Relaxed structures from a DFT study of interstitial Na at the stacking fault (4,1) on (0001) in SiC (P63mc); 4H polytype

They can include metastable forms, forms that only their symmetry keeps from distorting, and reference structures, such as a clean host or a free molecule. Many lattices were held, and may come from another functional. Learned potentials proposed many of the starting structures, and made any amorphous part.

A periodic cell with the fault and a point defect at one site (108 C, 1 Na and 108 Si atoms, charge +1), relaxed in r2SCAN:
217
Lattice="9.2277 -5.3276 0 0 10.6552 0 0 0 22.6585" pbc="T T T"
Si 4.615 -2.664 0.012
Si 7.691 -2.663 0.011
Si 0.001 0 0.01
Si 3.077 0.001 0.011
Si 6.153 0 0.014
Si 1.539 2.664 0.011
Si 4.615 2.664 0.013
Si 7.691 2.664 0.011
Si 0.001 5.328 0.012
Si 3.077 5.328 0.014
Si 6.153 5.328 0.011
Si 1.539 7.991 0.011
C 4.615 -2.663 1.9
C 7.691 -2.663 1.899
C 0.001 0 1.899
C 3.077 0.001 1.899
C 6.153 0.001 1.9
C 1.539 2.664 1.899
C 4.615 2.664 1.9
C 7.691 2.664 1.899
C 0.001 5.328 1.9
C 3.077 5.328 1.9
C 6.153 5.328 1.899
C 1.539 7.992 1.899
Si 6.153 -3.551 2.52
Si 1.539 -0.888 2.52
Si 4.615 -0.887 2.52
Si 7.691 -0.887 2.52
Si 0.001 1.776 2.52
Si 3.077 1.776 2.52
Si 6.153 1.776 2.52
Si 1.539 4.44 2.52
Si 4.615 4.44 2.52
Si 7.691 4.44 2.52
Si 0.001 7.104 2.52
Si 3.077 7.104 2.52
C 6.153 -3.551 4.404
C 1.539 -0.888 4.404
C 4.615 -0.887 4.404
C 7.69 -0.887 4.404
C 0.001 1.777 4.404
C 3.077 1.777 4.404
C 6.152 1.776 4.404
C 1.539 4.441 4.404
C 4.614 4.44 4.404
C 7.69 4.44 4.404
C 0.001 7.104 4.404
C 3.077 7.104 4.404
Si 7.69 -4.439 5.029
Si 3.078 -1.776 5.028
Si 6.153 -1.775 5.029
Si 1.539 0.889 5.029
Si 4.614 0.888 5.029
Si 7.69 0.889 5.029
Si 0.001 3.554 5.028
Si 3.076 3.552 5.029
Si 6.151 3.552 5.028
Si 1.539 6.217 5.029
Si 4.615 6.216 5.029
Si 0.001 8.88 5.028
C 7.69 -4.439 6.922
C 3.081 -1.778 6.919
C 6.155 -1.776 6.922
C 1.539 0.889 6.922
C 4.613 0.887 6.923
C 7.69 0.891 6.923
C 6.148 3.55 6.919
C 0.001 3.557 6.919
C 3.074 3.552 6.923
C 1.54 6.218 6.923
C 4.616 6.214 6.923
C 0.001 8.88 6.922
Si 6.153 -3.551 7.539
Si 1.544 -0.891 7.53
Si 4.618 -0.89 7.538
Si 7.691 -0.884 7.538
Si 0.001 1.782 7.53
Si 3.076 1.776 7.539
Si 6.149 1.775 7.538
Si 1.538 4.444 7.538
Si 4.611 4.438 7.538
Si 7.685 4.437 7.53
Si 0.001 7.104 7.539
Si 3.08 7.103 7.538
C 6.153 -3.552 9.433
C 1.548 -0.893 9.418
C 4.621 -0.892 9.429
C 7.691 -0.88 9.428
C 0.001 1.787 9.418
C 3.076 1.776 9.433
C 6.146 1.773 9.429
C 1.538 4.447 9.429
C 4.608 4.435 9.429
C 7.681 4.434 9.418
C 0.001 7.104 9.433
C 3.084 7.101 9.428
Si 7.689 -2.652 10.037
Si 0.001 0 9.995
Si 3.087 -0.005 10.037
Si 1.54 2.676 10.037
Si 7.681 2.657 10.037
Si 6.142 5.323 10.036
Si 1.548 7.985 10.036
Si 4.616 -2.664 10.056
Si 6.153 0 10.054
Si 4.613 2.663 10.056
Si 0.001 5.329 10.055
Si 3.077 5.328 10.054
C 0.001 0 11.848
C 7.678 -2.63 11.932
C 3.113 -0.007 11.932
C 6.153 0 11.95
C 7.667 2.636 11.932
C 1.551 2.698 11.932
C 3.077 5.327 11.95
C 6.117 5.321 11.932
C 1.562 7.963 11.932
C 4.613 -2.663 11.953
C 4.616 2.664 11.953
C 0.001 5.326 11.953
Si 7.59 -4.382 12.493
Si 1.639 0.946 12.493
Si 0.001 8.764 12.493
Si 3.081 -1.779 12.579
Si 6.139 -1.762 12.581
Si 4.634 0.892 12.582
Si 7.685 0.869 12.581
Si 6.148 3.549 12.579
Si 0.001 3.557 12.579
Si 3.09 3.566 12.581
Si 1.544 6.197 12.581
Si 4.595 6.22 12.582
Na 0.001 0 13.834
C 7.61 -4.394 14.508
C 3.109 -1.794 14.474
C 6.149 -1.766 14.473
C 1.619 0.934 14.508
C 4.625 0.886 14.473
C 7.684 0.88 14.473
C 6.121 3.533 14.475
C 0.001 3.588 14.475
C 3.08 3.561 14.473
C 1.546 6.207 14.473
C 4.605 6.213 14.473
C 0.001 8.786 14.508
Si 6.107 -3.525 15.129
Si 4.628 -0.882 15.115
Si 7.678 -0.88 15.115
Si 3.123 1.802 15.129
Si 6.152 1.761 15.115
Si 1.551 4.448 15.115
Si 4.602 4.446 15.115
Si 0.001 7.05 15.129
Si 3.078 7.089 15.115
Si 1.636 -0.944 15.194
Si 0.001 1.887 15.193
Si 7.594 4.384 15.193
C 6.142 -3.545 17.015
C 1.551 -0.895 17.043
C 4.615 -0.887 17.006
C 7.689 -0.888 17.007
C 0.001 1.789 17.043
C 3.088 1.782 17.015
C 6.154 1.775 17.006
C 1.54 4.439 17.006
C 4.615 4.441 17.006
C 7.679 4.433 17.042
C 0.001 7.091 17.015
C 3.076 7.102 17.006
Si 6.152 -1.772 17.648
Si 4.619 0.887 17.648
Si 7.688 0.885 17.648
Si 3.078 3.556 17.648
Si 1.542 6.212 17.648
Si 4.611 6.215 17.648
Si 7.679 -4.433 17.652
Si 3.092 -1.785 17.661
Si 1.551 0.894 17.652
Si 6.138 3.543 17.661
Si 0.001 3.569 17.661
Si 0.001 8.866 17.652
C 7.689 -4.439 19.533
C 3.083 -1.779 19.539
C 6.154 -1.774 19.532
C 1.541 0.889 19.533
C 4.616 0.886 19.532
C 7.689 0.888 19.533
C 6.147 3.548 19.539
C 0.001 3.558 19.54
C 3.076 3.553 19.532
C 1.541 6.216 19.533
C 4.614 6.214 19.533
C 0.001 8.878 19.533
Si 6.151 -3.551 20.16
Si 1.541 -0.889 20.159
Si 4.618 -0.888 20.163
Si 7.689 -0.886 20.163
Si 0.001 1.778 20.159
Si 3.079 1.777 20.16
Si 6.152 1.773 20.163
Si 1.541 4.442 20.163
Si 4.612 4.44 20.163
Si 7.689 4.439 20.159
Si 0.001 7.102 20.16
Si 3.078 7.101 20.163
C 6.153 -3.551 22.039
C 1.539 -0.888 22.038
C 4.616 -0.887 22.041
C 7.69 -0.887 22.041
C 0.001 1.776 22.038
C 3.077 1.777 22.039
C 6.153 1.775 22.041
C 1.54 4.44 22.041
C 4.614 4.44 22.041
C 7.691 4.44 22.038
C 0.001 7.103 22.039
C 3.077 7.103 22.041

A periodic cell with the fault and a point defect at one site (108 C, 1 Na and 108 Si atoms, charge +1), relaxed in r2SCAN:
217
Lattice="9.2277 -5.3276 0 0 10.6552 0 0 0 22.6585" pbc="T T T"
Si 4.614 -2.664 0.001
Si 7.69 -2.664 0.001
Si 0 0 0.001
Si 3.076 0 0.001
Si 6.152 0 0.001
Si 1.538 2.664 0.001
Si 4.614 2.664 0.001
Si 7.69 2.664 0.001
Si 0 5.328 0.001
Si 3.076 5.327 0.001
Si 6.152 5.328 0.001
Si 1.538 7.991 0.001
C 4.614 -2.664 1.891
C 7.689 -2.664 1.891
C 0 0 1.892
C 3.076 0 1.892
C 6.152 0 1.892
C 1.538 2.664 1.892
C 4.614 2.664 1.892
C 7.69 2.664 1.891
C -0.001 5.328 1.891
C 3.076 5.327 1.892
C 6.152 5.328 1.891
C 1.538 7.991 1.891
Si 6.152 -3.552 2.509
Si 9.226 -3.551 2.509
Si 4.614 -0.889 2.509
Si 7.69 -0.888 2.509
Si 3.076 1.776 2.51
Si 6.153 1.776 2.509
Si 1.537 4.44 2.509
Si 4.615 4.44 2.509
Si 7.69 4.44 2.509
Si 0 7.103 2.509
Si 3.076 7.104 2.509
Si 1.538 9.766 2.509
C 6.152 -3.552 4.396
C 9.225 -3.551 4.396
C 4.615 -0.891 4.396
C 7.691 -0.888 4.397
C 3.076 1.776 4.399
C 6.155 1.776 4.396
C 1.536 4.442 4.396
C 4.616 4.442 4.396
C 7.689 4.439 4.396
C 0 7.104 4.396
C 3.076 7.104 4.397
C 1.537 9.765 4.396
Si 3.076 -1.776 5.02
Si 6.155 -1.778 5.02
Si 1.533 0.885 5.013
Si 4.619 0.885 5.013
Si 7.693 0.886 5.02
Si 0 3.552 5.02
Si 3.076 3.558 5.013
Si 6.153 3.552 5.02
Si 9.225 3.55 5.02
Si 1.538 6.219 5.02
Si 4.614 6.219 5.02
Si 7.687 6.214 5.02
C 3.076 -1.775 6.919
C 6.159 -1.779 6.916
C 1.529 0.883 6.907
C 4.623 0.883 6.906
C 7.696 0.884 6.915
C 9.221 3.549 6.915
C 0.001 3.552 6.919
C 3.076 3.562 6.906
C 6.152 3.552 6.919
C 1.539 6.223 6.916
C 4.614 6.223 6.915
C 7.684 6.212 6.915
Si 6.152 -3.552 7.539
Si 9.217 -3.556 7.521
Si 4.623 -0.895 7.521
Si 7.692 -0.889 7.54
Si 3.076 1.776 7.481
Si 6.163 1.772 7.521
Si 7.689 4.439 7.54
Si 1.537 4.451 7.521
Si 4.616 4.451 7.521
Si 0 7.104 7.539
Si 3.076 7.105 7.54
Si 1.529 9.761 7.521
C 3.076 1.776 9.335
C 6.152 -3.551 9.434
C 9.193 -3.558 9.416
C 4.638 -0.916 9.416
C 7.689 -0.887 9.437
C 6.188 1.77 9.416
C 7.692 4.441 9.437
C 1.526 4.474 9.416
C 4.627 4.474 9.416
C 0.001 7.104 9.434
C 3.076 7.102 9.437
C 1.515 9.74 9.416
Si 3.077 -0.115 9.98
Si 1.439 2.722 9.98
Si 4.714 2.722 9.979
Si 7.671 -2.659 10.066
Si 6.156 -0.002 10.063
Si 9.215 0.014 10.066
Si 7.709 2.669 10.066
Si 3.076 5.333 10.063
Si 6.166 5.342 10.066
Si 9.224 5.326 10.063
Si 1.533 7.973 10.066
Si 4.62 7.973 10.066
Na 3.077 1.776 11.322
C 7.68 -2.665 11.958
C 3.076 -0.092 11.996
C 6.184 -0.018 11.959
C 9.224 0.01 11.958
C 1.459 2.71 11.996
C 4.694 2.71 11.996
C 7.7 2.663 11.958
C 6.156 5.337 11.958
C 9.196 5.309 11.959
C 3.076 5.365 11.959
C 1.532 7.984 11.958
C 4.621 7.984 11.958
Si 7.677 -4.432 12.594
Si 6.153 -1.791 12.594
Si 9.182 -1.749 12.611
Si 7.703 0.895 12.594
Si 6.199 3.579 12.611
Si 1.526 6.224 12.594
Si 4.627 6.224 12.594
Si 3.076 8.826 12.611
Si 0 8.865 12.594
Si 1.441 0.832 12.674
Si 4.712 0.832 12.674
Si 3.077 3.664 12.674
C 7.69 -4.437 14.48
C 6.151 -1.777 14.48
C 9.217 -1.769 14.492
C 1.526 0.881 14.518
C 4.627 0.881 14.518
C 7.69 0.89 14.48
C 3.076 3.566 14.518
C 6.164 3.559 14.493
C 1.536 6.215 14.48
C 4.616 6.215 14.48
C 0.002 8.878 14.48
C 3.076 8.867 14.493
Si 6.152 -3.551 15.119
Si 9.214 -3.543 15.133
Si 4.614 -0.904 15.133
Si 7.683 -0.883 15.125
Si 3.076 1.776 15.125
Si 6.167 1.784 15.133
Si 1.524 4.448 15.133
Si 4.628 4.448 15.133
Si 7.698 4.444 15.125
Si 0 7.104 15.119
Si 3.076 7.095 15.125
Si 1.538 9.751 15.133
C 6.152 -3.552 17.005
C 9.225 -3.549 17.013
C 4.613 -0.892 17.013
C 7.686 -0.885 17.009
C 3.076 1.776 17.006
C 6.155 1.779 17.013
C 1.534 4.441 17.013
C 4.618 4.441 17.013
C 7.694 4.442 17.009
C 0 7.104 17.005
C 3.076 7.099 17.009
C 1.539 9.763 17.013
Si 7.689 -4.439 17.642
Si 6.152 -1.777 17.642
Si 9.224 -1.773 17.643
Si 1.537 0.887 17.64
Si 4.615 0.887 17.64
Si 7.691 0.889 17.642
Si 3.076 3.553 17.64
Si 6.156 3.554 17.643
Si 1.537 6.216 17.642
Si 4.615 6.216 17.642
Si 0 8.878 17.642
Si 3.076 8.875 17.643
C 7.689 -4.44 19.527
C 6.152 -1.776 19.527
C 1.538 0.888 19.525
C 4.614 0.888 19.525
C 7.69 0.888 19.527
C -0.001 3.552 19.527
C 3.076 3.552 19.525
C 6.153 3.552 19.527
C 1.538 6.216 19.527
C 4.614 6.216 19.527
C 0 8.879 19.527
C 3.076 8.878 19.528
Si 3.076 1.776 20.149
Si 6.152 -3.552 20.151
Si 1.538 -0.888 20.15
Si 4.614 -0.888 20.15
Si 7.689 -0.888 20.151
Si 0 1.776 20.15
Si 6.152 1.776 20.15
Si 1.538 4.44 20.15
Si 4.614 4.44 20.15
Si 7.69 4.44 20.151
Si 0 7.103 20.151
Si 3.076 7.103 20.151
C 6.152 -3.552 22.032
C 1.538 -0.888 22.032
C 4.614 -0.888 22.032
C 7.689 -0.888 22.032
C 0 1.776 22.032
C 3.076 1.776 22.032
C 6.152 1.776 22.032
C 1.538 4.439 22.032
C 4.614 4.44 22.032
C 7.69 4.44 22.032
C 0 7.103 22.032
C 3.076 7.103 22.032

A periodic cell with the fault and a point defect at one site (108 C, 1 Na and 108 Si atoms, charge +1), relaxed in r2SCAN:
217
Lattice="9.2277 -5.3276 0 0 10.6552 0 0 0 22.6585" pbc="T T T"
Si 4.618 -2.666 0.008
Si 7.685 -2.65 0.016
Si 3.09 -0.002 0.016
Si 6.152 0 0.009
Si 1.543 2.677 0.016
Si 4.609 2.661 0.008
Si 7.68 2.653 0.016
Si 0 5.333 0.008
Si 3.076 5.328 0.009
Si 6.137 5.325 0.016
Si 1.547 7.981 0.016
Si 0 0 0.235
C 4.614 -2.664 1.899
C 7.688 -2.662 1.907
C 3.077 0.001 1.907
C 6.152 0 1.898
C 1.539 2.665 1.907
C 4.613 2.664 1.899
C 7.689 2.662 1.907
C 0 5.328 1.899
C 3.076 5.328 1.898
C 6.15 5.328 1.907
C 1.538 7.99 1.907
C 0 0 2.023
Si 6.149 -3.55 2.534
Si 4.617 -0.889 2.532
Si 7.689 -0.884 2.532
Si 3.078 1.778 2.534
Si 6.148 1.774 2.532
Si 1.538 4.444 2.532
Si 4.61 4.438 2.532
Si 0 7.101 2.534
Si 3.079 7.101 2.532
Si 1.564 -0.903 2.568
Si 0 1.806 2.568
Si 7.664 4.425 2.568
C 6.151 -3.551 4.415
C 1.545 -0.892 4.434
C 4.615 -0.889 4.413
C 7.69 -0.886 4.413
C 0 1.784 4.434
C 3.076 1.776 4.415
C 6.15 1.775 4.413
C 1.537 4.442 4.413
C 4.612 4.439 4.413
C 7.682 4.436 4.434
C 0 7.104 4.415
C 3.077 7.103 4.413
Si 6.153 -1.775 5.047
Si 4.613 0.887 5.047
Si 7.688 0.889 5.048
Si 3.074 3.553 5.048
Si 1.539 6.217 5.048
Si 4.614 6.214 5.047
Si 7.686 -4.438 5.055
Si 3.083 -1.78 5.056
Si 1.541 0.89 5.056
Si 6.144 3.548 5.056
Si 0 3.56 5.056
Si 0 8.876 5.056
C 7.689 -4.439 6.94
C 3.078 -1.777 6.94
C 6.152 -1.776 6.936
C 1.538 0.888 6.94
C 4.613 0.887 6.936
C 7.689 0.889 6.936
C 0 3.555 6.94
C 3.075 3.552 6.936
C 6.149 3.55 6.94
C 1.538 6.216 6.936
C 4.614 6.215 6.936
C 0 8.879 6.94
Si 6.151 -3.551 7.561
Si 1.539 -0.888 7.562
Si 4.615 -0.888 7.561
Si 7.689 -0.887 7.561
Si 0 1.777 7.562
Si 3.076 1.777 7.561
Si 6.151 1.775 7.561
Si 1.538 4.441 7.561
Si 4.612 4.44 7.561
Si 7.688 4.439 7.562
Si 0 7.103 7.561
Si 3.076 7.103 7.561
C 6.151 -3.551 9.445
C 1.538 -0.888 9.445
C 4.614 -0.887 9.444
C 7.689 -0.888 9.444
C 0 1.776 9.445
C 3.076 1.776 9.445
C 6.152 1.775 9.444
C 1.538 4.44 9.445
C 4.613 4.44 9.445
C 7.69 4.44 9.445
C 0 7.103 9.445
C 3.075 7.103 9.444
Si 4.613 -2.663 10.067
Si 7.689 -2.664 10.067
Si 0 0 10.068
Si 3.075 0 10.067
Si 6.152 0 10.067
Si 1.538 2.664 10.067
Si 4.614 2.664 10.067
Si 7.69 2.664 10.067
Si 0 5.327 10.067
Si 3.076 5.328 10.067
Si 6.152 5.328 10.067
Si 1.537 7.991 10.067
C 4.613 -2.664 11.953
C 7.69 -2.665 11.955
C 0 0 11.957
C 3.075 0 11.955
C 6.152 0 11.953
C 1.538 2.663 11.955
C 4.614 2.664 11.953
C 7.69 2.664 11.955
C 0 5.327 11.953
C 3.076 5.327 11.953
C 6.152 5.328 11.955
C 1.537 7.992 11.955
Si 7.69 -4.44 12.576
Si 3.075 -1.776 12.574
Si 6.152 -1.776 12.571
Si 1.537 0.888 12.576
Si 4.614 0.888 12.571
Si 7.69 0.888 12.571
Si 0 3.551 12.574
Si 3.076 3.551 12.571
Si 6.152 3.552 12.574
Si 1.538 6.215 12.571
Si 4.614 6.215 12.571
Si 0 8.88 12.576
C 7.69 -4.44 14.468
C 3.077 -1.777 14.464
C 6.152 -1.776 14.459
C 1.538 0.888 14.468
C 4.613 0.888 14.459
C 7.69 0.888 14.459
C 0 3.553 14.464
C 3.075 3.551 14.459
C 6.151 3.551 14.464
C 1.538 6.216 14.459
C 4.614 6.215 14.459
C 0 8.879 14.468
Si 6.149 -3.55 15.085
Si 1.539 -0.889 15.089
Si 4.617 -0.887 15.08
Si 7.687 -0.885 15.08
Si 0 1.778 15.089
Si 3.079 1.777 15.085
Si 6.151 1.772 15.08
Si 1.541 4.442 15.08
Si 4.61 4.441 15.08
Si 7.688 4.439 15.089
Si 0 7.1 15.085
Si 3.077 7.1 15.08
C 6.147 -3.549 16.979
C 1.544 -0.892 16.992
C 4.623 -0.887 16.975
C 7.684 -0.881 16.975
C 0 1.783 16.992
C 3.081 1.779 16.979
C 6.148 1.768 16.975
C 1.543 4.447 16.975
C 4.605 4.441 16.975
C 7.683 4.436 16.992
C 0 7.098 16.979
C 3.079 7.095 16.975
Si 7.68 -4.434 17.599
Si 3.099 -1.789 17.573
Si 6.156 -1.776 17.606
Si 1.548 0.894 17.599
Si 4.612 0.884 17.606
Si 7.687 0.892 17.606
Si 6.128 3.538 17.573
Si 0 3.579 17.573
Si 3.071 3.552 17.606
Si 1.54 6.22 17.606
Si 4.616 6.211 17.606
Si 0 8.868 17.599
C 7.67 -4.428 19.491
C 3.174 -1.833 19.47
C 6.171 -1.775 19.507
C 1.557 0.899 19.491
C 4.605 0.871 19.507
C 7.679 0.904 19.507
C 6.053 3.495 19.469
C 3.056 3.553 19.507
C 0 3.665 19.469
C 1.548 6.232 19.507
C 4.622 6.198 19.507
C 0 8.857 19.491
Si 6.147 -3.549 20.14
Si 1.714 -0.99 20.057
Si 4.652 -0.892 20.141
Si 7.674 -0.852 20.141
Si 6.129 1.744 20.141
Si 3.081 1.779 20.14
Si 0 1.98 20.057
Si 7.513 4.338 20.057
Si 4.575 4.436 20.141
Si 1.554 4.475 20.141
Si 0 7.098 20.14
Si 3.098 7.072 20.141
Na 0 0 20.788
C 6.154 -3.553 22.03
C 1.566 -0.904 22.05
C 4.621 -0.892 22.026
C 7.689 -0.879 22.026
C 0 1.808 22.05
C 3.073 1.774 22.03
C 6.144 1.772 22.026
C 1.538 4.448 22.026
C 4.606 4.436 22.026
C 7.662 4.424 22.05
C 0 7.107 22.03
C 3.083 7.099 22.026

A periodic cell with the fault and a point defect at one site (108 C, 1 Na and 108 Si atoms, charge +1), relaxed in r2SCAN:
217
Lattice="9.2277 -5.3276 0 0 10.6552 0 0 0 22.6585" pbc="T T T"
C 0 0 1.787
C 4.616 -2.665 1.889
C 7.667 -2.635 1.869
C 3.112 0.005 1.869
C 6.152 0 1.886
C 7.677 2.63 1.869
C 1.561 2.692 1.869
C 4.613 2.663 1.889
C 0 5.329 1.889
C 3.076 5.328 1.886
C 6.116 5.333 1.869
C 1.552 7.958 1.869
Si 1.637 -0.945 2.427
Si 0 1.89 2.427
Si 7.591 4.383 2.427
Si 6.149 -3.55 2.512
Si 4.634 -0.893 2.516
Si 7.685 -0.869 2.516
Si 3.08 1.778 2.512
Si 6.138 1.762 2.516
Si 4.595 4.435 2.516
Si 1.544 4.459 2.516
Si 0.001 7.099 2.512
Si 3.09 7.089 2.516
Na 0 0 3.774
C 6.12 -3.533 4.408
C 1.619 -0.935 4.442
C 4.625 -0.886 4.407
C 7.683 -0.88 4.407
C 3.108 1.794 4.408
C 6.148 1.766 4.407
C 0 1.869 4.442
C 1.545 4.448 4.407
C 4.604 4.441 4.407
C 7.609 4.393 4.442
C 0 7.066 4.408
C 3.08 7.093 4.407
Si 6.151 -1.761 5.049
Si 4.627 0.881 5.049
Si 7.678 0.88 5.049
Si 3.077 3.566 5.049
Si 1.55 6.207 5.049
Si 4.601 6.209 5.049
Si 7.593 -4.384 5.128
Si 3.123 -1.803 5.063
Si 1.636 0.944 5.128
Si 6.106 3.525 5.063
Si 0.001 3.605 5.063
Si 0 8.767 5.128
C 3.087 -1.782 6.949
C 6.153 -1.775 6.941
C 4.614 0.886 6.941
C 7.689 0.888 6.941
C 6.141 3.545 6.949
C 0 3.565 6.949
C 3.075 3.553 6.941
C 1.54 6.216 6.941
C 4.614 6.214 6.941
C 7.678 -4.433 6.978
C 1.55 0.895 6.978
C 0 8.866 6.978
Si 6.137 -3.543 7.59
Si 1.55 -0.895 7.582
Si 4.618 -0.888 7.577
Si 7.688 -0.885 7.577
Si 0 1.79 7.582
Si 3.091 1.785 7.591
Si 6.151 1.772 7.577
Si 1.541 4.443 7.577
Si 4.61 4.44 7.577
Si 7.678 4.433 7.582
Si 0 7.086 7.59
Si 3.078 7.1 7.577
C 6.147 -3.549 9.463
C 1.54 -0.889 9.457
C 4.615 -0.887 9.456
C 7.688 -0.887 9.456
C 0 1.778 9.457
C 3.081 1.779 9.463
C 6.152 1.774 9.456
C 1.539 4.44 9.456
C 4.613 4.441 9.456
C 7.688 4.439 9.457
C 0 7.097 9.463
C 3.076 7.102 9.456
Si 4.61 -2.662 10.088
Si 7.688 -2.662 10.086
Si 0 0 10.083
Si 3.078 0.001 10.086
Si 6.152 0 10.086
Si 1.54 2.666 10.086
Si 4.618 2.666 10.088
Si 7.689 2.662 10.086
Si 0 5.323 10.088
Si 3.076 5.328 10.086
Si 6.15 5.328 10.086
Si 1.539 7.989 10.086
C 4.612 -2.663 11.968
C 7.689 -2.663 11.966
C 0 0 11.964
C 3.076 0 11.966
C 6.152 0 11.967
C 1.538 2.664 11.966
C 4.615 2.665 11.968
C 7.69 2.664 11.966
C 0 5.326 11.968
C 3.076 5.328 11.967
C 6.151 5.328 11.966
C 1.538 7.991 11.966
Si 7.689 -4.439 12.59
Si 3.075 -1.775 12.592
Si 6.151 -1.775 12.591
Si 1.538 0.888 12.59
Si 4.614 0.889 12.591
Si 7.69 0.888 12.591
Si 0 3.551 12.592
Si 3.076 3.552 12.591
Si 6.152 3.552 12.592
Si 1.538 6.215 12.591
Si 4.613 6.216 12.591
Si 0 8.88 12.59
C 7.69 -4.439 14.473
C 3.075 -1.775 14.474
C 6.151 -1.776 14.474
C 1.538 0.888 14.473
C 4.614 0.888 14.474
C 7.69 0.888 14.474
C 0 3.552 14.474
C 3.076 3.552 14.474
C 6.152 3.552 14.474
C 1.538 6.216 14.474
C 4.614 6.216 14.474
C 0 8.88 14.473
Si 6.151 -3.551 15.101
Si 1.538 -0.887 15.101
Si 4.614 -0.887 15.101
Si 7.689 -0.888 15.101
Si 0 1.776 15.101
Si 3.076 1.776 15.101
Si 6.152 1.776 15.101
Si 1.538 4.44 15.101
Si 4.614 4.44 15.101
Si 7.69 4.44 15.101
Si 0 7.104 15.101
Si 3.076 7.104 15.101
C 6.151 -3.551 16.991
C 1.538 -0.888 16.992
C 4.614 -0.888 16.991
C 7.689 -0.887 16.991
C 0 1.777 16.991
C 3.076 1.776 16.991
C 6.151 1.776 16.991
C 1.538 4.441 16.991
C 4.613 4.44 16.991
C 7.689 4.44 16.992
C 0 7.104 16.991
C 3.076 7.103 16.991
Si 7.689 -4.439 17.614
Si 3.077 -1.776 17.613
Si 6.152 -1.775 17.614
Si 1.538 0.889 17.614
Si 4.614 0.888 17.615
Si 7.689 0.889 17.615
Si 0 3.554 17.613
Si 3.075 3.552 17.615
Si 6.15 3.551 17.613
Si 1.538 6.216 17.615
Si 4.614 6.215 17.615
Si 0 8.879 17.614
C 7.69 -4.439 19.508
C 3.08 -1.778 19.505
C 6.154 -1.776 19.508
C 1.538 0.888 19.508
C 4.613 0.886 19.508
C 7.689 0.889 19.508
C 6.148 3.55 19.505
C 0 3.556 19.505
C 3.074 3.552 19.508
C 1.539 6.217 19.508
C 4.615 6.214 19.508
C 0 8.879 19.508
Si 6.151 -3.551 20.123
Si 1.543 -0.891 20.117
Si 4.616 -0.89 20.124
Si 7.69 -0.885 20.124
Si 0 1.782 20.117
Si 3.077 1.777 20.123
Si 6.149 1.775 20.124
Si 1.538 4.443 20.124
Si 4.611 4.438 20.124
Si 7.685 4.437 20.117
Si 0 7.103 20.123
Si 3.079 7.102 20.124
C 6.149 -3.55 22.014
C 1.547 -0.893 22.006
C 4.619 -0.89 22.015
C 7.69 -0.883 22.015
C 0 1.787 22.006
C 3.079 1.778 22.014
C 6.148 1.773 22.015
C 1.538 4.445 22.015
C 4.609 4.437 22.015
C 7.681 4.435 22.006
C 0 7.1 22.014
C 3.081 7.101 22.015
Si 4.613 -2.663 22.645
Si 7.682 -2.655 22.627
Si 0 0 22.588
Si 3.087 0.003 22.627
Si 6.152 0 22.645
Si 1.546 2.672 22.627
Si 4.615 2.664 22.645
Si 7.687 2.653 22.627
Si 0 5.327 22.645
Si 3.076 5.328 22.645
Si 6.141 5.33 22.627
Si 1.541 7.981 22.627
